Relaxed structures: R-3m Bi4Se3(0001) on Fm-3m TiN(100)

3 cells of Bi4Se3(0001) on 5 of TiN(100), with [1-210] along [001]; the film is strained by −1.0% and −4.7% in the plane and +5.1% along its normal. The learned potential PET-MAD placed the film on the substrate, for up to three pairs of terminations. DFT then relaxed up to 6 Å on each side of the interface, with the rest of the substrate held and the rest of the film rigid, and the same atoms of each slab alone.

The interface (12 Bi, 30 N, 9 Se and 30 Ti atoms), relaxed in r2SCAN+rVV10:
81
Lattice="2.9929 2.9929 0 -8.9787 5.9858 0 0 0 38.4" pbc="T T F"
N -2.991 2.993 6.695
N 0.001 2.993 6.695
N -8.977 5.985 6.695
N -5.984 5.985 6.695
N -2.992 5.985 6.695
Ti -1.496 1.494 6.877
Ti -4.489 4.487 6.877
Ti -1.496 4.487 6.877
Ti -7.482 7.48 6.877
Ti -4.489 7.48 6.877
N -1.497 1.495 8.858
Ti -2.995 2.991 8.878
Ti -0.002 2.991 8.878
Ti 2.991 2.991 8.878
N -4.49 4.488 8.858
N -1.497 4.488 8.858
Ti -5.988 5.984 8.878
Ti -2.995 5.984 8.878
N -7.482 7.48 8.858
N -4.49 7.48 8.858
Ti -1.499 1.496 10.958
Ti 1.494 1.496 10.958
N -2.993 2.992 10.988
N 0 2.992 10.988
N 2.992 2.992 10.988
Ti -4.492 4.489 10.958
Ti -1.499 4.489 10.958
N -5.986 5.984 10.988
N -2.993 5.984 10.988
Ti -4.492 7.482 10.958
N -1.499 1.497 13.048
N 1.496 1.495 13.059
Ti -2.997 2.995 13.109
Ti -0.001 2.993 13.1
N -4.492 4.49 13.075
N -1.5 4.491 13.062
Ti -5.987 5.985 13.117
Ti -2.996 5.987 13.118
N -4.49 7.482 13.073
Ti -5.985 8.977 13.107
Ti -1.498 1.496 15.148
N -2.999 2.999 15.214
N -0.001 2.994 15.196
Ti -4.503 4.502 15.209
Ti -1.51 4.503 15.176
N -5.986 5.984 15.242
N -2.995 5.988 15.241
Ti -7.473 7.471 15.168
Ti -4.478 7.47 15.205
N -5.983 8.973 15.211
Ti -0.011 0.009 17.194
N -1.495 1.495 17.239
Ti -2.98 2.981 17.202
Ti 0.001 2.992 17.176
N 1.474 1.517 17.29
N -4.483 4.484 17.334
N -1.477 4.471 17.305
Ti -6.005 6.003 17.29
Ti -2.984 5.978 17.291
N -4.498 7.49 17.337
Se -2.602 5.615 20.106
Se -6.476 6.488 20.122
Se -1.582 1.579 20.232
Bi -3.25 3.271 21.735
Bi -4.218 7.225 21.711
Bi 0.758 2.259 21.791
Se -0.94 3.952 23.544
Se -4.935 4.951 23.637
Se -5.936 8.94 23.634
Bi -1.625 1.644 25.569
Bi -2.623 5.634 25.569
Bi -6.613 6.632 25.569
Se 0.676 2.338 27.132
Se -3.315 3.336 27.132
Se -4.312 7.327 27.132
Bi -0.042 0.056 29.899
Bi -1.04 4.047 29.899
Bi -5.03 5.044 29.899
Bi -1.734 1.748 31.712
Bi -2.731 5.738 31.712
Bi -6.722 6.736 31.712

The strained slab of R-3m Bi4Se3(0001) alone (12 Bi and 9 Se atoms), relaxed in r2SCAN+rVV10:
21
Lattice="2.9929 2.9929 0 -8.9787 5.9858 0 0 0 25.6" pbc="T T F"
Se -1.565 1.588 7.032
Se -2.562 5.578 7.032
Se -6.552 6.576 7.033
Bi 0.753 2.262 8.569
Bi -3.238 3.26 8.569
Bi -4.235 7.25 8.57
Se -0.949 3.964 10.505
Se -4.939 4.962 10.506
Se -8.93 5.959 10.505
Bi -1.631 1.65 12.412
Bi -2.629 5.641 12.412
Bi -6.62 6.638 12.412
Se 0.67 2.345 13.975
Se -3.321 3.343 13.975
Se -4.319 7.333 13.975
Bi -0.048 0.063 16.742
Bi -1.046 4.053 16.742
Bi -5.036 5.051 16.742
Bi -1.74 1.754 18.555
Bi -2.737 5.745 18.555
Bi -6.728 6.743 18.555

The interface (12 Bi, 30 N, 9 Se and 30 Ti atoms), relaxed in r2SCAN+rVV10:
81
Lattice="2.9929 2.9929 0 -8.9787 5.9858 0 0 0 38.4" pbc="T T F"
N -2.991 2.993 6.577
N 0.001 2.993 6.577
N -8.977 5.985 6.577
N -5.984 5.985 6.577
N -2.992 5.985 6.577
Ti -1.496 1.494 6.76
Ti -4.489 4.487 6.76
Ti -1.496 4.487 6.76
Ti -7.482 7.48 6.76
Ti -4.489 7.48 6.76
N -1.497 1.495 8.74
N -4.49 4.488 8.74
N -1.497 4.488 8.74
N -7.482 7.48 8.74
N -4.49 7.48 8.74
Ti -2.995 2.991 8.761
Ti -0.002 2.991 8.761
Ti 2.991 2.991 8.761
Ti -5.988 5.984 8.761
Ti -2.995 5.984 8.761
Ti -1.499 1.496 10.841
Ti 1.494 1.496 10.841
Ti -4.492 4.489 10.841
Ti -1.499 4.489 10.841
Ti -4.492 7.482 10.841
N -2.993 2.992 10.87
N 0 2.992 10.87
N 2.992 2.992 10.87
N -5.986 5.984 10.87
N -2.993 5.984 10.87
N 1.494 1.495 12.943
N -4.49 4.487 12.947
N -4.492 7.481 12.937
N -1.499 1.496 12.951
Ti -2.995 2.992 13.001
Ti -0.002 2.991 12.999
Ti 2.99 2.993 12.991
N -1.498 4.488 12.953
Ti -5.986 5.983 12.99
Ti -2.994 5.985 12.999
Ti -4.488 7.479 15.045
N -0.005 0.003 15.092
Ti -1.509 1.507 15.075
Ti 1.489 1.502 15.056
N -2.995 2.991 15.113
N -0.005 2.996 15.108
Ti -4.482 4.479 15.063
Ti -1.496 4.485 15.081
N -5.985 5.984 15.09
N -2.992 5.982 15.106
Ti -3.003 2.998 17.145
Ti 0.004 2.985 17.131
Ti -5.985 5.984 17.075
Ti -3.001 5.992 17.101
Ti -5.984 8.975 17.077
N -1.494 1.489 17.217
N -4.503 4.499 17.212
N -1.501 4.489 17.227
N -7.469 7.47 17.191
N -4.497 7.492 17.168
Bi 0.569 2.324 20.24
Bi -4.284 7.131 20.313
Bi -3.338 3.231 20.384
Bi -6.033 8.928 21.943
Bi -1.03 3.916 22.163
Bi -5.041 4.902 22.171
Se -6.731 6.614 24.84
Se -1.736 1.614 24.851
Se -2.745 5.608 24.861
Bi 0.568 2.298 26.434
Bi -3.423 3.296 26.434
Bi -4.42 7.286 26.434
Se 2.871 2.993 28.308
Se -1.12 3.991 28.308
Se -5.111 4.988 28.308
Bi -1.813 1.696 30.265
Bi -2.811 5.686 30.265
Bi -6.801 6.684 30.265
Se 0.495 2.377 31.798
Se -3.495 3.375 31.798
Se -4.493 7.365 31.798

The strained slab of R-3m Bi4Se3(0001) alone (12 Bi and 9 Se atoms), relaxed in r2SCAN+rVV10:
21
Lattice="2.9929 2.9929 0 -8.9787 5.9858 0 0 0 25.6" pbc="T T F"
Bi 0.641 2.216 7.051
Bi -3.35 3.213 7.052
Bi -4.347 7.204 7.051
Bi -1.048 3.9 8.827
Bi -5.039 4.899 8.827
Bi -6.037 8.889 8.826
Se -1.749 1.619 11.618
Se -2.746 5.609 11.618
Se -6.737 6.607 11.618
Bi 0.559 2.3 13.19
Bi -3.432 3.298 13.19
Bi -4.429 7.288 13.19
Se 2.862 2.995 15.064
Se -1.129 3.993 15.064
Se -5.119 4.991 15.064
Bi -1.822 1.698 17.021
Bi -2.819 5.689 17.021
Bi -6.81 6.686 17.021
Se 0.487 2.38 18.554
Se -3.504 3.377 18.554
Se -4.502 7.368 18.554
